Relaxed structures: Pbam PbZrO3(001) on P213 ZrOS(100)

1 cell of PbZrO3(001) on 2 of ZrOS(100), with [100] along [010]; the film is strained by −2.9% and −3.3% in the plane and +2.6% along its normal. The learned potential PET-MAD placed the film on the substrate, for up to three pairs of terminations. DFT then relaxed up to 6 Å on each side of the interface, with the rest of the substrate held and the rest of the film rigid, and the same atoms of each slab alone.

The interface (100 O, 24 Pb, 28 S and 52 Zr atoms), relaxed in r2SCAN+rVV10:
204
Lattice="5.708 0 0 0 11.416 0 0 0 57.6" pbc="T T F"
O 0.837 0.576 6.83
O 0.837 6.284 6.83
S 3.427 5.129 6.928
S 3.427 10.837 6.928
Zr 4.854 1.415 6.998
Zr 4.854 7.123 6.998
S 0.43 3.29 7.935
S 0.43 8.998 7.935
O 3.295 2.33 7.979
O 3.295 8.038 7.979
Zr 1.885 0.961 8.469
Zr 1.885 6.669 8.469
Zr 3.895 3.849 9.243
Zr 3.895 9.557 9.243
S 5.213 0.503 9.693
S 5.213 6.211 9.693
O 2.337 5.128 9.768
O 2.337 10.837 9.768
S 2.393 2.365 10.789
O 5.17 3.416 10.838
S 2.393 8.073 10.789
O 5.17 9.124 10.838
Zr 1.05 4.66 11.306
Zr 1.05 10.368 11.306
Zr 4.686 1.832 12.095
Zr 4.686 7.54 12.095
O 0.54 0.54 12.577
S 3.327 5.235 12.644
O 0.54 6.248 12.577
S 3.327 10.943 12.644
S 0.473 3.327 13.59
S 0.473 9.035 13.59
O 3.394 2.314 13.657
O 3.394 8.022 13.657
Zr 1.832 1.022 14.139
Zr 1.832 6.73 14.139
Zr 3.876 3.876 14.949
Zr 3.876 9.584 14.949
O 2.314 5.168 15.431
O 2.314 10.876 15.431
S 5.235 0.473 15.498
S 5.235 6.181 15.498
S 2.381 2.381 16.444
S 2.381 8.089 16.444
O 5.168 3.394 16.511
O 5.168 9.102 16.511
Zr 1.022 4.686 16.993
Zr 1.022 10.394 16.993
Zr 4.686 1.832 17.803
Zr 4.686 7.54 17.803
O 0.54 0.54 18.285
O 0.54 6.248 18.285
S 3.327 5.235 18.352
S 3.327 10.943 18.352
S 0.473 3.327 19.298
S 0.473 9.035 19.298
O 3.394 2.314 19.365
O 3.394 8.022 19.365
Zr 1.832 1.022 19.847
Zr 1.832 6.73 19.847
Zr 3.89 3.864 20.666
Zr 3.898 9.569 20.682
O 2.291 5.133 21.073
O 2.294 10.836 21.084
S 5.225 0.461 21.2
S 5.213 6.182 21.184
S 2.377 2.355 22.169
S 2.381 8.067 22.183
O 5.166 3.367 22.253
O 5.174 9.085 22.292
Zr 1.03 4.683 22.643
Zr 1.051 10.408 22.685
Zr 4.635 1.797 23.525
Zr 4.626 7.513 23.539
S 3.25 5.192 23.949
O 0.43 6.21 23.948
O 0.439 0.507 24.007
S 3.233 10.929 23.982
S 0.69 3.333 24.991
S 0.708 8.992 25.059
Zr 1.82 1.058 25.442
O 3.686 1.975 25.355
Zr 1.829 6.67 25.38
O 3.645 7.671 25.377
O 0.266 6.119 26.815
O 0.274 0.413 26.916
O 2.819 11.408 27.034
O 2.776 5.741 27.099
Zr 4.274 1.518 27.315
Zr 4.29 7.211 27.326
Zr 1.232 4.276 27.437
Zr 1.327 9.985 27.455
O 2.415 2.66 27.564
O 5.242 3.214 27.832
O 2.72 8.569 27.851
O 5.521 8.729 28.018
O 3.943 1.176 29.41
Pb 1.455 1.481 29.416
O 4.347 6.689 29.42
Pb 4.099 4.279 29.529
O 1.13 4.655 29.451
Pb 1.252 7.212 29.46
Pb 4.059 9.955 29.495
O 1.407 10.471 29.465
O 5.676 8.504 31.199
O 2.82 8.67 31.182
O 2.459 2.676 31.324
O 5.296 3.105 31.306
Zr 4.152 1.463 31.539
Zr 4.135 7.146 31.533
Zr 1.28 4.292 31.562
Zr 1.263 10.027 31.566
O 5.545 0.028 31.782
O 2.702 5.73 31.76
O 2.705 0.032 31.994
O 5.567 5.736 31.993
Pb 1.472 1.417 33.64
O 4.041 1.822 33.641
O 1.192 3.944 33.641
Pb 4.325 4.348 33.638
Pb 1.098 7.122 33.641
O 4.237 7.534 33.642
O 1.377 9.647 33.641
Pb 3.954 10.062 33.642
O 2.703 0.035 35.292
O 5.562 5.732 35.291
O 5.553 0.016 35.571
O 2.709 5.741 35.577
Zr 4.147 1.46 35.736
Zr 1.294 4.305 35.734
Zr 4.131 7.169 35.735
Zr 1.276 10.011 35.735
O 2.494 2.713 36.023
O 5.348 3.05 36.024
O 0.084 8.412 36.023
O 2.937 8.767 36.021
O 3.859 1.097 37.844
Pb 1.431 1.474 37.843
Pb 4.288 4.292 37.844
O 1.005 4.666 37.846
O 4.417 6.806 37.846
Pb 1.139 7.183 37.845
Pb 3.994 9.999 37.844
O 1.564 10.375 37.845
O 2.487 2.706 39.668
O 5.34 3.058 39.674
O 0.085 8.412 39.672
O 2.937 8.766 39.669
Zr 4.147 1.459 39.953
Zr 1.295 4.305 39.952
Zr 4.131 7.169 39.954
Zr 1.278 10.012 39.955
O 5.557 0.02 40.116
O 2.715 5.735 40.122
O 2.705 0.032 40.401
O 5.567 5.736 40.401
Pb 1.472 1.417 42.048
O 4.041 1.822 42.049
O 1.192 3.944 42.049
Pb 4.325 4.348 42.045
Pb 1.098 7.122 42.048
O 4.237 7.534 42.049
O 1.377 9.647 42.049
Pb 3.954 10.062 42.05
O 2.703 0.035 43.7
O 5.562 5.732 43.698
O 5.553 0.016 43.978
O 2.709 5.741 43.984
Zr 4.147 1.46 44.144
Zr 1.294 4.305 44.142
Zr 4.131 7.169 44.143
Zr 1.276 10.011 44.142
O 2.494 2.713 44.431
O 5.348 3.05 44.431
O 0.084 8.412 44.43
O 2.937 8.767 44.428
O 3.854 0.986 46.22
Pb 1.418 1.475 46.235
Pb 4.276 4.298 46.236
O 1 4.775 46.222
O 4.392 6.927 46.312
Pb 1.168 7.214 46.254
Pb 4.022 9.968 46.252
O 1.538 10.252 46.31
O 5.551 2.792 47.742
O 2.696 2.969 47.739
Zr 4.127 1.478 48.281
Zr 1.274 4.286 48.284
O 0.283 8.19 48.294
O 3.135 8.988 48.292
Zr 4.082 7.104 48.407
Zr 1.226 10.078 48.405
O 2.364 6.012 48.566
O 5.214 11.165 48.559
O 2.33 0.406 48.822
O 5.185 5.356 48.821
O 3.968 2.199 50.25
O 1.113 3.566 50.252
Pb 0.976 7.375 50.43
O 4.338 7.623 50.415
O 1.481 9.558 50.412
Pb 3.827 9.808 50.426
Pb 1.875 1.534 50.775
Pb 4.729 4.232 50.775

The strained slab of Pbam PbZrO3(001) alone (72 O, 24 Pb and 24 Zr atoms), relaxed in r2SCAN+rVV10:
120
Lattice="5.708 0 0 0 11.416 0 0 0 38.4" pbc="T T F"
O 5.673 5.841 7.192
O 2.81 11.347 7.188
O 5.661 0.133 7.785
O 2.816 5.618 7.785
Zr 4.036 1.363 7.864
Zr 1.181 4.398 7.864
Zr 4.233 7.052 7.892
Zr 1.381 10.126 7.892
O 2.446 2.744 7.991
O 5.298 3.02 7.976
O 2.852 8.594 8.099
O 5.706 8.584 8.109
Pb 1.237 1.562 9.739
Pb 4.084 4.2 9.732
O 3.851 1.121 9.838
O 0.997 4.639 9.837
Pb 1.294 7.277 9.765
Pb 4.154 9.902 9.766
O 4.424 6.74 9.854
O 1.572 10.438 9.855
O 0.047 8.457 11.591
O 2.901 8.721 11.598
O 2.463 2.704 11.674
O 5.317 3.057 11.683
Zr 4.119 1.465 11.959
Zr 1.264 4.297 11.959
Zr 4.144 7.155 11.964
Zr 1.29 10.023 11.964
O 5.543 0.014 12.1
O 2.699 5.739 12.101
O 2.701 0.032 12.403
O 5.562 5.735 12.402
Pb 1.468 1.417 14.05
Pb 4.32 4.348 14.047
O 4.036 1.821 14.051
O 1.188 3.943 14.051
Pb 1.093 7.121 14.05
O 4.232 7.533 14.051
O 1.372 9.646 14.051
Pb 3.95 10.062 14.052
O 2.699 0.034 15.702
O 5.558 5.731 15.7
O 5.549 0.015 15.98
O 2.705 5.74 15.986
Zr 4.143 1.459 16.146
Zr 1.29 4.304 16.144
Zr 4.127 7.168 16.145
Zr 1.272 10.011 16.144
O 2.489 2.713 16.433
O 5.344 3.049 16.434
O 0.08 8.412 16.432
O 2.933 8.766 16.43
O 3.855 1.096 18.254
Pb 1.426 1.473 18.252
Pb 4.284 4.291 18.253
O 1 4.665 18.256
O 4.413 6.805 18.255
Pb 1.135 7.182 18.254
Pb 3.99 9.999 18.253
O 1.559 10.374 18.254
O 2.482 2.705 20.078
O 5.336 3.057 20.083
O 0.081 8.411 20.081
O 2.933 8.765 20.078
Zr 4.142 1.458 20.363
Zr 1.29 4.304 20.362
Zr 4.126 7.168 20.363
Zr 1.273 10.011 20.364
O 5.552 0.019 20.525
O 2.71 5.734 20.532
O 2.701 0.032 20.81
O 5.562 5.735 20.81
Pb 1.468 1.417 22.457
O 4.036 1.821 22.458
O 1.188 3.943 22.458
Pb 4.32 4.348 22.455
Pb 1.093 7.121 22.458
O 4.232 7.533 22.458
O 1.372 9.646 22.458
Pb 3.95 10.062 22.459
O 2.699 0.034 24.109
O 5.558 5.731 24.108
O 5.549 0.015 24.387
O 2.705 5.74 24.394
Zr 4.143 1.459 24.553
Zr 1.29 4.304 24.551
Zr 4.127 7.168 24.552
Zr 1.272 10.011 24.552
O 2.489 2.713 24.84
O 5.344 3.049 24.841
O 0.08 8.412 24.84
O 2.933 8.766 24.838
O 3.85 0.985 26.629
Pb 1.413 1.474 26.645
Pb 4.272 4.297 26.646
O 0.995 4.774 26.631
O 4.388 6.926 26.721
Pb 1.163 7.213 26.663
Pb 4.018 9.967 26.662
O 1.533 10.252 26.72
O 2.692 2.968 28.148
O 5.546 2.792 28.152
Zr 4.122 1.477 28.691
Zr 1.269 4.285 28.693
O 0.279 8.189 28.703
O 3.131 8.987 28.701
Zr 4.077 7.103 28.817
Zr 1.222 10.077 28.814
O 2.36 6.011 28.976
O 5.209 11.164 28.969
O 2.325 0.406 29.231
O 5.181 5.356 29.23
O 3.964 2.198 30.659
O 1.109 3.566 30.662
Pb 0.971 7.375 30.84
O 4.334 7.622 30.825
O 1.477 9.557 30.822
Pb 3.823 9.807 30.836
Pb 1.871 1.533 31.185
Pb 4.725 4.231 31.185

The interface (100 O, 24 Pb, 28 S and 52 Zr atoms), relaxed in r2SCAN+rVV10:
204
Lattice="5.708 0 0 0 11.416 0 0 0 57.6" pbc="T T F"
O 0.837 0.576 6.91
O 0.837 6.284 6.91
S 3.427 5.129 7.008
S 3.427 10.837 7.008
Zr 4.854 1.415 7.078
Zr 4.854 7.123 7.078
S 0.43 3.29 8.015
S 0.43 8.998 8.015
O 3.295 2.33 8.059
O 3.295 8.038 8.059
Zr 1.885 0.961 8.548
Zr 1.885 6.669 8.548
Zr 3.895 3.849 9.323
Zr 3.895 9.557 9.323
S 5.213 0.503 9.773
O 2.337 5.128 9.848
S 5.213 6.211 9.773
O 2.337 10.837 9.848
S 2.393 2.365 10.868
O 5.17 3.416 10.917
S 2.393 8.073 10.868
O 5.17 9.124 10.917
Zr 1.05 4.66 11.386
Zr 1.05 10.368 11.386
Zr 4.686 1.832 12.174
Zr 4.686 7.54 12.174
O 0.54 0.54 12.656
S 3.327 5.235 12.724
O 0.54 6.248 12.656
S 3.327 10.943 12.724
O 3.394 2.314 13.737
S 0.473 3.327 13.669
O 3.394 8.022 13.737
S 0.473 9.035 13.669
Zr 1.832 1.022 14.219
Zr 1.832 6.73 14.219
Zr 3.876 3.876 15.028
Zr 3.876 9.584 15.028
O 2.314 5.168 15.511
O 2.314 10.876 15.511
S 5.235 0.473 15.578
S 5.235 6.181 15.578
S 2.381 2.381 16.523
S 2.381 8.089 16.523
O 5.168 3.394 16.591
O 5.168 9.102 16.591
Zr 1.022 4.686 17.073
Zr 1.022 10.394 17.073
Zr 4.686 1.832 17.882
Zr 4.686 7.54 17.882
O 0.54 0.54 18.365
S 3.327 5.235 18.432
O 0.54 6.248 18.365
S 3.327 10.943 18.432
O 3.394 2.314 19.445
S 0.473 3.327 19.378
O 3.394 8.022 19.445
S 0.473 9.035 19.378
Zr 1.832 1.022 19.927
Zr 1.832 6.73 19.927
Zr 3.894 3.863 20.756
Zr 3.894 9.571 20.755
O 2.293 5.13 21.161
O 2.292 10.838 21.158
S 5.217 0.467 21.272
S 5.218 6.175 21.274
S 2.378 2.356 22.256
S 2.379 8.063 22.256
O 5.169 3.373 22.356
O 5.17 9.079 22.353
Zr 1.04 4.691 22.748
Zr 1.039 10.397 22.744
Zr 4.628 1.803 23.616
Zr 4.629 7.512 23.617
S 3.239 10.91 24.047
O 0.431 0.502 24.052
S 3.239 5.205 24.056
O 0.434 6.214 24.056
S 0.695 3.306 25.113
S 0.694 9.021 25.112
O 3.653 1.98 25.44
O 3.658 7.692 25.445
Zr 1.822 1.007 25.485
Zr 1.824 6.724 25.492
O 0.274 0.443 26.949
O 0.269 6.14 26.942
O 2.801 0.033 27.148
O 2.791 5.755 27.161
Zr 4.266 1.534 27.407
Zr 4.294 7.252 27.403
Zr 1.289 4.288 27.536
Zr 1.263 10.014 27.541
O 2.586 2.794 27.828
O 2.569 8.504 27.81
O 5.378 3.145 28.024
O 5.391 8.847 28.031
O 4.235 1.079 29.509
O 1.269 4.727 29.549
O 4.125 6.811 29.502
Pb 1.415 7.214 29.48
Pb 1.244 1.516 29.567
Pb 4.084 4.274 29.595
Pb 4.02 10.009 29.619
O 1.302 10.454 29.556
O 2.523 8.444 31.245
O 5.383 3.083 31.254
O 2.541 2.71 31.434
O 5.353 8.842 31.472
Zr 4.167 1.465 31.622
Zr 1.28 4.336 31.646
Zr 4.153 7.179 31.604
Zr 1.287 10.036 31.66
O 0.19 0.33 31.871
O 3.025 11.205 31.879
O 2.715 5.724 31.966
O 5.568 5.804 31.983
Pb 1.181 1.454 33.732
O 4.458 1.829 33.733
O 1.046 3.967 33.733
Pb 4.325 4.344 33.73
Pb 1.474 7.162 33.732
O 3.899 7.537 33.734
O 1.604 9.676 33.734
Pb 4.034 10.053 33.733
O 0.123 0.221 35.557
O 5.381 5.576 35.556
O 2.527 5.928 35.562
O 2.979 11.282 35.56
Zr 4.172 1.466 35.843
Zr 1.333 4.33 35.841
Zr 4.189 7.176 35.84
Zr 1.317 10.039 35.842
O 2.743 2.89 36.004
O 5.609 8.605 36.01
O 5.6 2.903 36.289
O 2.753 8.606 36.288
O 4.271 1.101 37.937
Pb 1.14 1.517 37.938
Pb 4.367 4.288 37.935
O 1.227 4.692 37.937
O 4.087 6.814 37.937
Pb 1.511 7.219 37.933
Pb 3.992 9.992 37.936
O 1.423 10.404 37.937
O 5.598 2.905 39.588
O 2.748 8.602 39.586
O 2.74 2.886 39.866
O 5.603 8.611 39.872
Zr 4.171 1.466 40.03
Zr 1.334 4.33 40.032
Zr 4.189 7.175 40.03
Zr 1.318 10.039 40.03
O 0.124 0.221 40.316
O 5.388 5.584 40.319
O 2.534 5.92 40.319
O 2.978 11.283 40.318
Pb 1.181 1.454 42.139
O 4.458 1.829 42.14
O 1.046 3.967 42.14
Pb 4.325 4.344 42.138
Pb 1.474 7.162 42.139
O 3.899 7.537 42.142
O 1.604 9.676 42.141
Pb 4.034 10.053 42.14
O 0.123 0.221 43.964
O 5.381 5.576 43.963
O 2.527 5.928 43.969
O 2.979 11.282 43.967
Zr 1.333 4.33 44.249
Zr 4.189 7.176 44.248
Zr 1.317 10.039 44.249
Zr 4.172 1.466 44.25
O 2.743 2.89 44.411
O 5.609 8.605 44.417
O 5.6 2.903 44.696
O 2.753 8.606 44.696
O 4.23 1.081 46.341
Pb 1.166 1.529 46.331
Pb 4.335 4.277 46.32
O 1.268 4.712 46.341
O 4.139 6.793 46.341
Pb 1.474 7.238 46.32
Pb 4.016 9.982 46.327
O 1.387 10.424 46.341
O 5.593 2.905 47.831
O 2.746 8.599 47.831
O 2.734 2.879 48.329
O 5.609 8.606 48.333
Zr 4.199 1.464 48.435
Zr 1.302 4.33 48.434
Zr 4.158 7.175 48.433
Zr 1.348 10.04 48.436
O 0.332 0.375 48.776
O 5.191 5.438 48.79
O 2.338 6.064 48.787
O 3.188 11.125 48.782
O 4.524 2.003 50.445
O 0.979 3.792 50.446
O 3.83 7.719 50.445
O 1.663 9.506 50.449
Pb 1.006 1.539 50.683
Pb 4.502 4.258 50.685
Pb 1.641 7.247 50.676
Pb 3.851 9.967 50.697

The strained slab of Pbam PbZrO3(001) alone (72 O, 24 Pb and 24 Zr atoms), relaxed in r2SCAN+rVV10:
120
Lattice="5.708 0 0 0 11.416 0 0 0 38.4" pbc="T T F"
O 0.018 0.128 7.318
O 2.669 5.807 7.281
O 5.504 5.562 7.83
O 2.889 11.232 7.835
Zr 4.227 1.331 7.939
O 2.874 2.863 7.88
Zr 1.454 4.377 7.942
Zr 4.13 7.022 7.94
O 5.439 8.607 7.884
Zr 1.198 10.069 7.946
O 0.032 2.811 8.255
O 2.598 8.495 8.265
Pb 4.007 9.889 9.722
Pb 1.26 1.562 9.833
Pb 4.353 4.186 9.807
O 4.355 1.068 9.918
O 1.571 4.616 9.918
O 3.985 6.754 9.923
Pb 1.409 7.259 9.914
O 1.087 10.328 9.918
O 0.026 2.791 11.514
O 2.703 8.564 11.511
O 2.877 2.948 11.914
O 5.591 8.543 11.92
Zr 4.211 1.426 12.024
Zr 1.351 4.288 12.041
Zr 4.149 7.139 12.03
Zr 1.3 10.007 12.036
O 5.344 5.501 12.196
O 2.936 11.291 12.249
O 0.079 0.139 12.428
O 2.489 5.921 12.374
Pb 1.171 1.435 14.119
O 4.449 1.81 14.12
O 1.036 3.948 14.12
Pb 4.316 4.325 14.118
Pb 1.465 7.143 14.119
O 3.89 7.517 14.121
O 1.595 9.657 14.121
Pb 4.024 10.034 14.12
O 0.114 0.201 15.944
O 5.372 5.557 15.943
O 2.518 5.909 15.949
O 2.97 11.263 15.947
Zr 4.163 1.447 16.23
Zr 1.324 4.31 16.228
Zr 4.18 7.156 16.227
Zr 1.308 10.02 16.229
O 2.734 2.871 16.391
O 5.6 8.586 16.397
O 5.59 2.883 16.676
O 2.744 8.587 16.675
O 4.262 1.082 18.324
Pb 1.131 1.498 18.325
Pb 4.358 4.269 18.323
O 1.218 4.673 18.324
O 4.077 6.795 18.324
Pb 1.502 7.199 18.32
Pb 3.983 9.973 18.323
O 1.414 10.385 18.324
O 5.588 2.886 19.975
O 2.739 8.583 19.973
O 2.731 2.867 20.253
O 5.594 8.592 20.259
Zr 4.162 1.447 20.417
Zr 1.325 4.311 20.419
Zr 4.179 7.156 20.417
Zr 1.309 10.02 20.418
O 0.115 0.202 20.703
O 5.379 5.564 20.706
O 2.525 5.901 20.706
O 2.969 11.264 20.705
Pb 1.171 1.435 22.527
O 4.449 1.81 22.527
O 1.036 3.948 22.527
Pb 4.316 4.325 22.525
Pb 1.465 7.143 22.527
O 3.89 7.517 22.529
O 1.595 9.657 22.528
Pb 4.024 10.034 22.527
O 0.114 0.201 24.351
O 5.372 5.557 24.351
O 2.518 5.909 24.356
O 2.97 11.263 24.354
Zr 4.163 1.447 24.637
Zr 1.324 4.31 24.636
Zr 4.18 7.156 24.635
Zr 1.308 10.02 24.637
O 2.734 2.871 24.798
O 5.6 8.586 24.805
O 5.59 2.883 25.083
O 2.744 8.587 25.083
O 4.221 1.061 26.728
Pb 1.157 1.51 26.718
Pb 4.325 4.258 26.707
O 1.259 4.693 26.728
O 4.13 6.774 26.728
Pb 1.464 7.219 26.707
Pb 4.006 9.963 26.714
O 1.377 10.405 26.728
O 5.583 2.886 28.218
O 2.737 8.58 28.218
O 2.725 2.86 28.716
O 5.599 8.587 28.72
Zr 4.189 1.445 28.822
Zr 1.293 4.311 28.821
Zr 4.149 7.156 28.82
Zr 1.339 10.021 28.823
O 0.323 0.356 29.163
O 5.182 5.418 29.177
O 2.329 6.044 29.174
O 3.179 11.106 29.169
O 4.515 1.984 30.832
O 0.969 3.773 30.833
O 3.821 7.7 30.832
O 1.653 9.486 30.836
Pb 0.997 1.52 31.07
Pb 4.492 4.239 31.072
Pb 1.632 7.228 31.063
Pb 3.842 9.948 31.084

The interface (100 O, 24 Pb, 28 S and 52 Zr atoms), relaxed in r2SCAN+rVV10:
204
Lattice="5.708 0 0 0 11.416 0 0 0 57.6" pbc="T T F"
S 2.578 2.355 6.783
S 2.578 8.063 6.783
O 5.412 3.293 6.941
O 5.412 9.001 6.941
Zr 1.189 4.28 7.625
Zr 1.189 9.988 7.625
Zr 4.662 1.896 8.174
Zr 4.662 7.604 8.174
O 0.548 0.471 8.445
O 0.548 6.179 8.445
S 3.433 5.222 8.696
S 3.433 10.93 8.696
O 3.439 2.306 9.794
S 0.511 3.268 9.784
O 3.439 8.014 9.794
S 0.511 8.976 9.784
Zr 1.829 0.99 10.079
Zr 1.829 6.698 10.079
Zr 3.849 3.899 11.056
Zr 3.849 9.607 11.056
S 5.26 0.463 11.534
O 2.299 5.192 11.46
S 5.26 6.171 11.534
O 2.299 10.9 11.46
S 2.381 2.381 12.503
S 2.381 8.089 12.503
O 5.168 3.394 12.57
O 5.168 9.102 12.57
Zr 1.022 4.686 13.052
Zr 1.022 10.394 13.052
Zr 4.686 1.832 13.861
Zr 4.686 7.54 13.861
O 0.54 0.54 14.344
O 0.54 6.248 14.344
S 3.327 5.235 14.411
S 3.327 10.943 14.411
O 3.394 2.314 15.424
S 0.473 3.327 15.357
O 3.394 8.022 15.424
S 0.473 9.035 15.357
Zr 1.832 1.022 15.906
Zr 1.832 6.73 15.906
Zr 3.876 3.876 16.715
Zr 3.876 9.584 16.715
O 2.314 5.168 17.198
O 2.314 10.876 17.198
S 5.235 0.473 17.265
S 5.235 6.181 17.265
S 2.381 2.381 18.21
S 2.381 8.089 18.21
O 5.168 3.394 18.278
O 5.168 9.102 18.278
Zr 1.022 4.686 18.76
Zr 1.022 10.394 18.76
Zr 4.686 1.832 19.569
Zr 4.686 7.54 19.569
O 0.54 0.54 20.052
S 3.327 5.235 20.119
O 0.54 6.248 20.052
S 3.327 10.943 20.119
O 3.4 2.327 21.149
S 0.461 3.322 21.086
O 3.4 8.034 21.149
S 0.461 9.029 21.086
Zr 1.837 1.033 21.587
Zr 1.838 6.74 21.588
Zr 3.9 3.84 22.493
Zr 3.899 9.547 22.492
O 2.289 5.123 22.799
O 2.288 10.832 22.796
S 5.212 0.452 22.935
S 5.214 6.16 22.941
S 2.355 2.344 23.948
S 2.356 8.052 23.948
O 5.173 3.327 24.134
O 5.17 9.036 24.138
Zr 1.025 4.663 24.336
Zr 1.024 10.371 24.33
Zr 4.612 1.715 25.409
Zr 4.619 7.419 25.41
S 3.237 5.18 25.641
S 3.231 10.895 25.638
O 0.443 0.365 25.694
O 0.453 6.071 25.705
O 0.069 2.622 26.906
O 0.07 8.328 26.908
O 3.211 2.21 27.047
O 3.211 7.923 27.033
Zr 1.534 0.932 27.439
Zr 1.555 6.643 27.449
Zr 4.274 9.657 27.748
Zr 4.257 3.943 27.757
O 5.688 5.334 28.133
O 5.683 11.055 28.124
O 2.774 5.254 28.388
O 2.755 10.944 28.37
O 1.422 1.491 29.567
O 1.361 7.216 29.556
Pb 4.236 0.964 29.723
O 4.289 3.459 29.71
Pb 4.357 6.691 29.697
O 4.255 9.192 29.706
Pb 1.337 3.996 29.778
Pb 1.377 9.722 29.791
O 5.639 5.398 31.335
O 2.806 11.048 31.359
O 2.791 5.333 31.578
O 5.642 11.125 31.579
Zr 1.422 1.117 31.695
Zr 1.396 6.82 31.695
Zr 4.261 3.928 31.806
Zr 4.242 9.635 31.805
O 3.041 2.347 32.065
O 0.193 2.678 32.083
O 5.516 8.096 32.083
O 2.651 8.341 32.088
O 1.69 0.735 33.866
Pb 4.114 1.11 33.864
Pb 1.264 3.927 33.862
O 4.543 4.304 33.864
O 1.131 6.443 33.864
Pb 4.408 6.818 33.864
Pb 1.555 9.634 33.864
O 3.985 10.011 33.865
O 3.062 2.344 35.694
O 0.208 2.695 35.688
O 5.465 8.051 35.688
O 2.609 8.405 35.691
Zr 1.4 1.096 35.972
Zr 4.256 3.942 35.973
Zr 1.417 6.806 35.974
Zr 4.271 9.648 35.974
O 2.846 5.382 36.135
O 5.688 11.082 36.142
O 5.697 5.369 36.421
O 2.835 11.081 36.42
Pb 4.077 1.053 38.065
O 1.502 1.457 38.068
O 4.362 3.579 38.068
Pb 1.222 3.984 38.067
Pb 4.448 6.755 38.069
O 1.318 7.17 38.068
O 4.165 9.284 38.069
Pb 1.597 9.695 38.068
O 5.699 5.367 39.719
O 2.84 11.085 39.718
O 2.849 5.385 39.998
O 5.693 11.077 40.004
Zr 1.4 1.097 40.161
Zr 4.255 3.941 40.163
Zr 1.418 6.806 40.162
Zr 4.271 9.649 40.162
O 5.465 8.051 40.448
O 2.61 8.405 40.45
O 3.054 2.351 40.451
O 0.201 2.688 40.45
O 1.69 0.735 42.273
Pb 4.114 1.11 42.271
Pb 1.264 3.927 42.27
O 4.543 4.304 42.272
O 1.131 6.443 42.272
Pb 4.408 6.818 42.271
Pb 1.555 9.634 42.272
O 3.985 10.011 42.273
O 3.062 2.344 44.101
O 0.208 2.695 44.095
O 5.465 8.051 44.096
O 2.609 8.405 44.099
Zr 1.4 1.096 44.379
Zr 4.256 3.942 44.38
Zr 1.417 6.806 44.382
Zr 4.271 9.648 44.381
O 2.846 5.382 44.543
O 5.688 11.082 44.549
O 5.697 5.369 44.828
O 2.835 11.081 44.828
Pb 4.115 1.034 46.452
O 1.449 1.479 46.472
O 4.321 3.559 46.473
Pb 1.254 3.995 46.452
Pb 4.423 6.742 46.463
O 1.359 7.191 46.473
O 4.202 9.263 46.473
Pb 1.573 9.706 46.459
O 5.704 5.366 47.963
O 2.843 11.089 47.962
O 2.854 5.393 48.46
O 5.688 11.081 48.465
Zr 1.431 1.097 48.564
Zr 4.287 3.942 48.566
Zr 1.39 6.807 48.567
Zr 4.241 9.648 48.567
O 3.251 2.208 48.918
O 0.398 2.834 48.922
O 5.257 7.897 48.908
O 2.401 8.563 48.914
O 1.759 0.553 50.577
O 4.61 4.48 50.578
O 1.065 6.269 50.577
O 3.926 10.182 50.58
Pb 3.948 1.024 50.808
Pb 1.087 4.013 50.817
Pb 4.583 6.732 50.814
Pb 1.738 9.72 50.829
